Relaxed surfaces of GeCu7 (Fm-3m)

Miller indices refer to the conventional cell with roughly a = 7.2 Å. A slab's termination, or an adsorbate's site, needn't be the most stable one. Unless it was free, the lattice is the bulk crystal's, which may come from another functional.

A (111) slab (14 Cu and 2 Ge atoms), relaxed in r2SCAN with the first 8 atoms held:
16
Lattice="5.1203 0 0 -2.5602 4.4343 0 0 0 20.4111" pbc="T T F"
Cu 1.297 0.749 5.847
Cu 3.823 0.749 5.847
Cu 2.56 2.937 5.847
Cu 0 2.956 5.832
Ge 0 0 7.91
Cu 2.56 0 7.91
Cu -1.28 2.217 7.91
Cu 1.28 2.217 7.91
Cu 0 1.497 9.992
Cu 2.56 1.478 9.977
Cu -1.264 3.686 9.992
Cu 1.264 3.686 9.992
Cu 1.276 0.737 12.035
Cu 3.844 0.737 12.035
Cu 2.56 2.961 12.035
Ge 0 2.956 12.239

A (111) slab (14 Cu and 2 Ge atoms), relaxed in r2SCAN with the first 8 atoms held:
16
Lattice="5.1203 0 0 -2.5602 4.4343 0 0 0 20.4111" pbc="T T F"
Ge 0 2.956 5.665
Cu 1.276 0.736 5.861
Cu 3.845 0.736 5.861
Cu 2.56 2.962 5.861
Cu 0 1.478 7.91
Cu 2.56 1.478 7.91
Cu -1.28 3.695 7.91
Cu 1.28 3.695 7.91
Ge 0 0 9.984
Cu -1.28 2.217 9.989
Cu 1.28 2.217 9.989
Cu 0 4.434 9.989
Cu 1.296 0.748 12.053
Cu 3.824 0.748 12.053
Cu 2.56 2.938 12.053
Cu 0 2.956 12.069

A (111) slab with H added as an adsorbate (14 Cu, 2 Ge and 1 H atoms), relaxed in r2SCAN with the first 8 atoms held:
17
Lattice="5.1203 0 0 -2.5602 4.4343 0 0 0 20.4111" pbc="T T F"
Ge 0 2.956 5.665
Cu 1.276 0.736 5.861
Cu 3.845 0.736 5.861
Cu 2.56 2.962 5.861
Cu 0 1.478 7.91
Cu 2.56 1.478 7.91
Cu -1.28 3.695 7.91
Cu 1.28 3.695 7.91
Ge -2.558 4.433 9.895
Cu 2.562 0.006 10.078
Cu 1.289 2.212 10.078
Cu 3.836 2.212 10.078
Cu 0.003 2.954 12.146
Cu 1.282 0.736 12.157
Cu 3.846 0.735 12.157
Cu 2.564 2.956 12.157
H -2.556 4.432 13.073

A (111) slab with H added as an adsorbate (14 Cu, 2 Ge and 1 H atoms), relaxed in r2SCAN with the first 8 atoms held:
17
Lattice="5.1203 0 0 -2.5602 4.4343 0 0 0 20.4111" pbc="T T F"
Ge 0 2.956 5.665
Cu 1.276 0.736 5.861
Cu 3.845 0.736 5.861
Cu 2.56 2.962 5.861
Cu 0 1.478 7.91
Cu 2.56 1.478 7.91
Cu -1.28 3.695 7.91
Cu 1.28 3.695 7.91
Ge 5.104 0.009 9.933
Cu 2.519 0.025 10.011
Cu 3.798 2.24 10.011
Cu 1.235 2.243 10.138
Cu 3.765 0.782 12.032
Cu 1.2 0.805 12.168
Cu -0.112 3.021 12.206
Cu 2.463 2.992 12.168
H -1.485 3.814 13.068

A (111) slab with S added as an adsorbate (14 Cu, 2 Ge and 1 S atoms), relaxed in r2SCAN with the first 8 atoms held:
17
Lattice="5.1203 0 0 -2.5602 4.4343 0 0 0 20.4111" pbc="T T F"
Ge 0 2.956 5.665
Cu 1.276 0.736 5.861
Cu 3.845 0.736 5.861
Cu 2.56 2.962 5.861
Cu 0 1.478 7.91
Cu 2.56 1.478 7.91
Cu -1.28 3.695 7.91
Cu 1.28 3.695 7.91
Ge 0 0 9.921
Cu 2.56 0.007 10.079
Cu 1.286 2.214 10.079
Cu 3.834 2.214 10.079
Cu 1.31 0.756 12.155
Cu 3.811 0.756 12.155
Cu 2.56 2.922 12.155
Cu 0 2.956 12.169
S 0 0 13.778

A (111) slab with S added as an adsorbate (14 Cu, 2 Ge and 1 S atoms), relaxed in r2SCAN with the first 8 atoms held:
17
Lattice="5.1203 0 0 -2.5602 4.4343 0 0 0 20.4111" pbc="T T F"
Ge 0 2.956 5.665
Cu 1.276 0.736 5.861
Cu 3.845 0.736 5.861
Cu 2.56 2.962 5.861
Cu 0 1.478 7.91
Cu 2.56 1.478 7.91
Cu -1.28 3.695 7.91
Cu 1.28 3.695 7.91
Cu 2.546 0.003 10.01
Ge 5.119 0.001 10.006
Cu 1.277 2.219 9.992
Cu 3.83 2.228 10.01
Cu 1.274 0.719 12.095
Cu 3.818 0.752 12.06
Cu -0.045 2.982 12.136
Cu 2.575 2.971 12.095
S 1.272 2.222 13.716

A (111) slab with S added as an adsorbate (14 Cu, 2 Ge and 1 S atoms), relaxed in r2SCAN with the first 8 atoms held:
17
Lattice="5.1203 0 0 -2.5602 4.4343 0 0 0 20.4111" pbc="T T F"
Ge 0 2.956 5.665
Cu 1.276 0.736 5.861
Cu 3.845 0.736 5.861
Cu 2.56 2.962 5.861
Cu 0 1.478 7.91
Cu 2.56 1.478 7.91
Cu -1.28 3.695 7.91
Cu 1.28 3.695 7.91
Cu -1.278 2.22 9.98
Cu 1.278 2.22 9.98
Cu 0 4.433 9.98
Ge 0 0.002 10.11
Cu 0 2.959 12.043
Cu 1.263 0.732 12.106
Cu 3.857 0.732 12.106
Cu 2.56 2.979 12.106
S 2.56 1.482 13.73
